Relaxed structures from a DFT study of AlH2(EtCp) adsorbed on Al/Ni-terminated NiAl(110)

They can include metastable forms and reference structures, such as a clean host or a free molecule. Learned potentials proposed many of the starting structures, and made any amorphous part.

A slab (Al33C7H11Ni32), relaxed in rev-vdW-DF2 with the first 32 atoms held:
83
Lattice="9.9787 0 0 -3.3262 9.408 0 0 0 25" pbc="T T F"
Ni 0 0 6
Al 2.495 0 6
Ni 4.989 0 6
Al 7.484 0 6
Al -0.832 2.352 6
Ni 1.663 2.352 6
Al 4.158 2.352 6
Ni 6.652 2.352 6
Ni -1.663 4.704 6
Al 0.832 4.704 6
Ni 3.326 4.704 6
Al 5.821 4.704 6
Al -2.495 7.056 6
Ni 0 7.056 6
Al 2.495 7.056 6
Ni 4.989 7.056 6
Al 0.832 1.176 8.037
Ni 3.326 1.176 8.037
Al 5.821 1.176 8.037
Ni 8.316 1.176 8.037
Ni 0 3.528 8.037
Al 2.495 3.528 8.037
Ni 4.989 3.528 8.037
Al 7.484 3.528 8.037
Al -0.832 5.88 8.037
Ni 1.663 5.88 8.037
Al 4.158 5.88 8.037
Ni 6.653 5.88 8.037
Ni -1.663 8.232 8.037
Al 0.832 8.232 8.037
Ni 3.326 8.232 8.037
Al 5.821 8.232 8.037
Ni 0.012 0.001 10.047
Al 7.471 0.013 10.049
Ni 1.661 2.334 10.039
Ni 6.639 2.36 10.039
Al 9.125 2.361 10.034
Ni 3.329 4.698 10.034
Al 2.505 7.056 10.032
Ni 5.001 7.063 10.042
Al -0.832 9.406 10.03
Ni 1.645 9.403 10.043
Al 4.145 2.343 10.084
Ni -1.663 4.744 10.088
Al 0.842 4.696 10.056
Al 5.816 4.704 10.07
Al -2.491 7.075 10.05
Ni -0.022 7.054 10.103
Ni 3.262 1.112 12.032
Ni 8.27 1.211 11.979
Ni -0.022 3.494 11.951
Ni 4.97 3.523 11.998
Ni 1.724 5.889 11.955
Ni 6.646 5.966 12
Ni 3.319 8.243 11.973
Ni -1.707 8.29 12.047
Al 0.758 1.22 12.129
Al 0.884 8.203 12.125
Al 5.763 8.287 12.124
Al 5.794 1.184 12.166
Al 2.485 3.517 12.16
Al 7.449 3.561 12.158
Al -0.741 5.824 12.223
Al 4.17 5.881 12.156
H -0.647 9.21 12.975
H -0.843 5.959 13.923
Al -2.422 6.902 14.025
H 8.438 3.82 15.154
H 4.83 7.61 15.275
H 0.089 0.092 15.402
C 5.863 7.456 15.579
C 6.867 8.446 15.641
H 5.957 5.235 15.879
C 6.467 6.195 15.876
C -1.879 7.806 15.981
H -0.913 8.295 16.1
C 8.513 3.946 16.245
H -0.136 5.654 16.188
C -2.13 6.409 16.172
H -0.685 3.259 16.603
C -1.119 5.388 16.613
H 7.56 3.629 16.693
H -1.007 5.473 17.71

A slab (Al33C7H11Ni32), relaxed in rev-vdW-DF2 with the first 32 atoms held:
83
Lattice="9.9787 0 0 -3.3262 9.408 0 0 0 25" pbc="T T F"
Ni 0 0 6
Al 2.495 0 6
Ni 4.989 0 6
Al 7.484 0 6
Al -0.832 2.352 6
Ni 1.663 2.352 6
Al 4.158 2.352 6
Ni 6.652 2.352 6
Ni -1.663 4.704 6
Al 0.832 4.704 6
Ni 3.326 4.704 6
Al 5.821 4.704 6
Al -2.495 7.056 6
Ni 0 7.056 6
Al 2.495 7.056 6
Ni 4.989 7.056 6
Al 0.832 1.176 8.037
Ni 3.326 1.176 8.037
Al 5.821 1.176 8.037
Ni 8.316 1.176 8.037
Ni 0 3.528 8.037
Al 2.495 3.528 8.037
Ni 4.989 3.528 8.037
Al 7.484 3.528 8.037
Al -0.832 5.88 8.037
Ni 1.663 5.88 8.037
Al 4.158 5.88 8.037
Ni 6.653 5.88 8.037
Ni -1.663 8.232 8.037
Al 0.832 8.232 8.037
Ni 3.326 8.232 8.037
Al 5.821 8.232 8.037
Ni 5.001 0 10.017
Ni 6.661 2.348 10.021
Al 4.174 2.358 10.044
Ni -1.658 4.694 10.019
Al 0.842 4.706 10.043
Ni 3.33 4.704 10.03
Al 5.822 4.689 10.044
Al 2.495 7.046 10.043
Al 7.48 7.038 10.049
Ni -0.007 7.058 10.028
Al 2.509 0.008 10.053
Ni 1.674 2.344 10.062
Al -0.819 2.35 10.054
Ni 4.999 7.049 10.061
Ni -3.31 9.395 10.141
Al 4.163 9.398 10.053
Ni 8.309 1.181 11.936
Ni 3.386 1.196 11.958
Ni 5.01 3.516 11.984
Ni 0.03 3.557 11.964
Ni 6.655 5.822 11.958
Ni 1.677 5.87 11.978
Ni -1.6 8.178 11.962
Ni 3.307 8.195 11.964
Al 5.847 1.162 12.15
Al -0.818 5.863 12.145
Al 0.848 8.225 12.132
Al 0.864 1.198 12.236
Al 2.522 3.532 12.165
Al 7.506 3.512 12.157
Al 4.165 5.854 12.171
Al 5.803 8.195 12.243
H 0.686 0.959 13.929
H 5.965 8.432 13.953
Al -2.254 8.621 14.217
H 3.777 1.059 14.75
H 0.44 7.57 15.146
H 1.865 2.552 15.478
H -1.712 5.995 15.571
C -0.514 7.895 15.559
C 3.387 1.018 15.788
C -1.648 7.06 15.781
C -0.845 9.233 15.92
H 3.451 3.179 15.971
C 2.736 2.357 16.124
C -2.693 7.878 16.289
H 4.275 0.862 16.426
C -2.202 9.217 16.372
H 6.279 7.553 16.537
H 0.551 0.674 16.693
H 2.398 2.393 17.17

A slab (Al33C7H11Ni32), relaxed in rev-vdW-DF2 with the first 32 atoms held:
83
Lattice="9.9787 0 0 -3.3262 9.408 0 0 0 25" pbc="T T F"
Ni 0 0 6
Al 2.495 0 6
Ni 4.989 0 6
Al 7.484 0 6
Al -0.832 2.352 6
Ni 1.663 2.352 6
Al 4.158 2.352 6
Ni 6.652 2.352 6
Ni -1.663 4.704 6
Al 0.832 4.704 6
Ni 3.326 4.704 6
Al 5.821 4.704 6
Al -2.495 7.056 6
Ni 0 7.056 6
Al 2.495 7.056 6
Ni 4.989 7.056 6
Al 0.832 1.176 8.037
Ni 3.326 1.176 8.037
Al 5.821 1.176 8.037
Ni 8.316 1.176 8.037
Ni 0 3.528 8.037
Al 2.495 3.528 8.037
Ni 4.989 3.528 8.037
Al 7.484 3.528 8.037
Al -0.832 5.88 8.037
Ni 1.663 5.88 8.037
Al 4.158 5.88 8.037
Ni 6.653 5.88 8.037
Ni -1.663 8.232 8.037
Al 0.832 8.232 8.037
Ni 3.326 8.232 8.037
Al 5.821 8.232 8.037
Ni 6.647 2.353 10.024
Ni -1.658 4.707 10.028
Al 0.84 4.708 10.031
Ni 3.337 4.694 10.046
Ni -0.001 7.067 10.041
Ni 4.992 7.052 10.032
Al 4.152 9.393 10.028
Ni 0.019 0.002 10.077
Al 2.498 0.01 10.059
Ni 4.958 0.009 10.07
Ni 1.662 2.326 10.11
Al 4.154 2.353 10.059
Al 9.139 2.357 10.056
Al 5.835 4.712 10.051
Al 2.503 7.051 10.052
Al 7.483 7.051 10.064
Ni 8.264 1.136 11.939
Ni 0.015 3.584 11.948
Ni 5.04 3.554 11.959
Ni 1.682 5.859 11.978
Ni 6.663 5.866 11.996
Ni -1.604 8.236 11.997
Ni 3.354 8.211 11.977
Ni 3.377 1.155 12.085
Al 5.856 1.16 12.115
Al 2.5 3.534 12.146
Al 0.887 8.182 12.148
Al 0.708 1.222 12.217
Al 7.507 3.518 12.16
Al -0.827 5.883 12.154
Al 4.174 5.872 12.177
Al 5.844 8.207 12.159
H 3.194 2.064 13.334
H 0.9 1.169 13.925
Al 2.33 0.047 14.01
H 5.411 1.36 14.769
H 3.338 8.584 14.932
H 1.307 7.322 15.208
H -1.303 6.769 15.523
C 0.544 8.034 15.516
H 7.528 0.487 15.749
C 5.373 0.759 15.704
C -0.832 7.736 15.682
C 4.076 0.008 15.759
C 3.289 9.282 15.784
C -1.509 8.933 16.036
C 2.801 0.581 16.06
H 2.616 1.616 16.345
H -2.566 9.038 16.271
H 5.386 1.506 16.516
H 3.297 8.693 16.714

A slab (Al33C7H11Ni32), relaxed in rev-vdW-DF2 with the first 32 atoms held:
83
Lattice="9.9787 0 0 -3.3262 9.408 0 0 0 25" pbc="T T F"
Ni 0 0 6
Al 2.495 0 6
Ni 4.989 0 6
Al 7.484 0 6
Al -0.832 2.352 6
Ni 1.663 2.352 6
Al 4.158 2.352 6
Ni 6.652 2.352 6
Ni -1.663 4.704 6
Al 0.832 4.704 6
Ni 3.326 4.704 6
Al 5.821 4.704 6
Al -2.495 7.056 6
Ni 0 7.056 6
Al 2.495 7.056 6
Ni 4.989 7.056 6
Al 0.832 1.176 8.037
Ni 3.326 1.176 8.037
Al 5.821 1.176 8.037
Ni 8.316 1.176 8.037
Ni 0 3.528 8.037
Al 2.495 3.528 8.037
Ni 4.989 3.528 8.037
Al 7.484 3.528 8.037
Al -0.832 5.88 8.037
Ni 1.663 5.88 8.037
Al 4.158 5.88 8.037
Ni 6.653 5.88 8.037
Ni -1.663 8.232 8.037
Al 0.832 8.232 8.037
Ni 3.326 8.232 8.037
Al 5.821 8.232 8.037
Ni 0.011 -0.001 10.019
Al 7.5 0.011 10.048
Ni 1.67 2.346 10.022
Al -0.816 2.358 10.044
Ni -1.66 4.702 10.031
Al 0.832 4.687 10.043
Ni 3.331 4.695 10.018
Al 5.831 4.708 10.043
Al 7.485 7.046 10.044
Ni 4.987 7.061 10.028
Ni 6.663 2.347 10.061
Al 4.169 2.352 10.054
Ni 0.01 7.048 10.06
Al 2.493 7.04 10.052
Al -0.826 9.397 10.054
Ni 1.681 9.397 10.14
Ni 3.316 1.182 11.935
Ni 8.374 1.195 11.956
Ni 0.02 3.514 11.985
Ni 5.019 3.563 11.963
Ni 1.664 5.816 11.955
Ni 6.667 5.871 11.979
Ni -1.681 8.194 11.965
Ni 3.403 8.189 11.957
Al 4.17 5.868 12.143
Al 5.841 8.226 12.146
Al 0.855 1.161 12.159
Al 5.851 1.206 12.232
Al 2.517 3.511 12.157
Al 7.512 3.531 12.17
Al -0.824 5.854 12.171
Al 0.821 8.193 12.227
H 5.674 0.979 13.928
H 0.992 8.444 13.915
Al 2.756 8.653 14.204
H 5.214 7.256 15.247
H 2.849 5.988 15.564
C 4.298 7.701 15.63
H 3.08 0.047 15.666
H 0.263 6.968 15.811
C 3.05 7.034 15.787
H 8.188 0.444 15.907
C 4.113 9.066 15.969
C 2.085 7.976 16.264
C 2.75 9.235 16.366
C 0.643 7.677 16.568
C -0.262 8.908 16.622
H 5.616 0.767 16.659
H -1.302 8.614 16.822
H 3.373 0.193 17.419
H 0.594 7.141 17.533

A slab (Al33C7H11Ni32), relaxed in rev-vdW-DF2 with the first 32 atoms held:
83
Lattice="9.9787 0 0 -3.3262 9.408 0 0 0 25" pbc="T T F"
Ni 0 0 6
Al 2.495 0 6
Ni 4.989 0 6
Al 7.484 0 6
Al -0.832 2.352 6
Ni 1.663 2.352 6
Al 4.158 2.352 6
Ni 6.652 2.352 6
Ni -1.663 4.704 6
Al 0.832 4.704 6
Ni 3.326 4.704 6
Al 5.821 4.704 6
Al -2.495 7.056 6
Ni 0 7.056 6
Al 2.495 7.056 6
Ni 4.989 7.056 6
Al 0.832 1.176 8.037
Ni 3.326 1.176 8.037
Al 5.821 1.176 8.037
Ni 8.316 1.176 8.037
Ni 0 3.528 8.037
Al 2.495 3.528 8.037
Ni 4.989 3.528 8.037
Al 7.484 3.528 8.037
Al -0.832 5.88 8.037
Ni 1.663 5.88 8.037
Al 4.158 5.88 8.037
Ni 6.653 5.88 8.037
Ni -1.663 8.232 8.037
Al 0.832 8.232 8.037
Ni 3.326 8.232 8.037
Al 5.821 8.232 8.037
Ni 9.972 0.001 10.024
Ni 6.663 2.342 10.046
Ni 1.668 2.356 10.029
Al 4.166 2.357 10.032
Ni -1.66 4.7 10.033
Ni 3.324 4.714 10.039
Al 7.478 7.041 10.029
Al 2.485 0.005 10.057
Al 7.479 0.002 10.059
Al -0.818 2.36 10.05
Al 0.83 4.699 10.065
Al 5.83 4.699 10.053
Ni 0.017 7.058 10.078
Al 2.498 7.066 10.059
Ni 4.959 7.067 10.068
Ni 1.661 9.382 10.109
Ni 3.341 1.233 11.948
Ni -1.717 8.191 11.942
Ni 8.366 1.203 11.958
Ni 0.01 3.515 11.997
Ni 5.007 3.509 11.98
Ni 1.721 5.887 12
Ni 6.679 5.86 11.978
Al 5.825 1.184 12.143
Al 4.211 5.83 12.138
Ni 3.376 8.207 12.087
Al 5.854 8.216 12.115
Al 0.854 1.166 12.158
Al 2.499 3.532 12.155
Al 7.5 3.521 12.178
Al -0.811 5.856 12.163
Al 0.711 8.276 12.213
H 3.182 9.136 13.319
H 0.897 8.241 13.912
Al 2.328 7.104 14.027
H 5.81 7.53 14.78
H 8.018 0.386 15.152
H 4.463 5.01 15.208
H 1.83 4.529 15.54
C 3.717 5.737 15.529
C 2.333 5.48 15.704
C 5.31 7.782 15.737
C 3.967 7.114 15.78
H 9.633 0.297 15.875
C 5.288 9.295 15.931
C 1.699 6.699 16.068
C 2.711 7.72 16.096
H 0.642 6.843 16.276
H 2.549 8.764 16.351
H 5.947 7.317 16.511
H 8.194 0.16 16.911

A slab (Al33C7H11Ni32), relaxed in rev-vdW-DF2 with the first 32 atoms held:
83
Lattice="9.9787 0 0 -3.3262 9.408 0 0 0 25" pbc="T T F"
Ni 0 0 6
Al 2.495 0 6
Ni 4.989 0 6
Al 7.484 0 6
Al -0.832 2.352 6
Ni 1.663 2.352 6
Al 4.158 2.352 6
Ni 6.652 2.352 6
Ni -1.663 4.704 6
Al 0.832 4.704 6
Ni 3.326 4.704 6
Al 5.821 4.704 6
Al -2.495 7.056 6
Ni 0 7.056 6
Al 2.495 7.056 6
Ni 4.989 7.056 6
Al 0.832 1.176 8.037
Ni 3.326 1.176 8.037
Al 5.821 1.176 8.037
Ni 8.316 1.176 8.037
Ni 0 3.528 8.037
Al 2.495 3.528 8.037
Ni 4.989 3.528 8.037
Al 7.484 3.528 8.037
Al -0.832 5.88 8.037
Ni 1.663 5.88 8.037
Al 4.158 5.88 8.037
Ni 6.653 5.88 8.037
Ni -1.663 8.232 8.037
Al 0.832 8.232 8.037
Ni 3.326 8.232 8.037
Al 5.821 8.232 8.037
Ni 0.006 0.006 10.03
Ni 1.66 2.343 10.029
Al 4.16 2.349 10.04
Al -0.829 2.351 10.043
Ni 6.659 2.353 10.031
Al 5.82 4.704 10.049
Ni 8.314 4.695 10.026
Al -2.489 7.056 10.04
Al -0.824 9.403 10.05
Al 0.839 4.706 10.078
Ni 3.305 4.713 10.068
Ni 0.027 7.037 10.061
Al 2.502 7.055 10.108
Ni 4.976 7.076 10.064
Ni 1.69 9.396 10.057
Al 4.157 9.401 10.084
Ni 3.332 1.188 11.976
Ni 8.35 1.213 11.969
Ni -0.019 3.491 11.97
Ni 4.997 3.504 11.974
Ni 6.678 5.881 11.972
Ni -1.668 8.222 11.979
Al 5.822 1.196 12.139
Al 2.507 3.487 12.14
Al 4.236 5.828 12.098
Al -0.853 5.869 12.123
Al 5.865 8.234 12.14
Al 0.778 8.277 12.089
Al 0.845 1.168 12.18
Al 7.483 3.529 12.177
Ni 1.65 5.826 12.171
Ni 3.375 8.254 12.189
H 1.522 5.455 13.66
H 3.641 8.494 13.686
Al 2.436 7.055 14.018
H -0.988 7.665 14.904
H -1.649 5.245 15.252
H 7.116 6.371 15.88
C -0.844 7.172 15.887
C 1.703 7.68 15.908
H 1.647 8.769 15.932
C -1.831 6.016 16.018
C 0.598 6.783 16.032
C 2.93 6.893 16.066
C 1.119 5.49 16.25
H 3.926 7.302 16.231
H 0.53 4.577 16.308
C 2.523 5.547 16.27
H 3.198 4.699 16.369
H -1.08 7.952 16.634
H -1.762 5.535 17.005
